Relaxed structures from a DFT study of NbBr5 (Pnma)

They can include metastable forms and reference structures, such as a clean host or a free molecule. Learned potentials proposed many of the starting structures, and made any amorphous part.

A crystal (NbBr5), relaxed in rev-vdW-DF2:
{"group": "Pnma", "cell": {"a": 13.011, "b": 18.787, "c": 6.146}, "sites": [["Br", "4c", 0.047, 0.25, 0.2349], ["Br", "4c", 0.2034, 0.25, 0.7711], ["Br", "8d", 0.03, 0.6519, 0.231], ["Br", "8d", 0.0409, 0.0575, 0.2542], ["Br", "8d", 0.2092, 0.0572, 0.7527], ["Br", "8d", 0.2195, 0.6519, 0.7365], ["Nb", "8d", 0.1251, 0.139, 0.0031]]}

A crystal (NbBr5), relaxed in rev-vdW-DF2:
{"group": "P-1", "cell": {"a": 6.542, "b": 7.122, "c": 9.682, "alpha": 108.96, "beta": 90.91, "gamma": 116.16}, "sites": [["Br", "2i", 0.0763, 0.8148, 0.0635], ["Br", "2i", 0.1236, 0.6175, 0.3522], ["Br", "2i", 0.2459, 0.1863, 0.4549], ["Br", "2i", 0.3092, 0.0052, 0.7474], ["Br", "2i", 0.4543, 0.584, 0.8332], ["Nb", "2i", 0.1068, 0.2216, 0.7229]]}
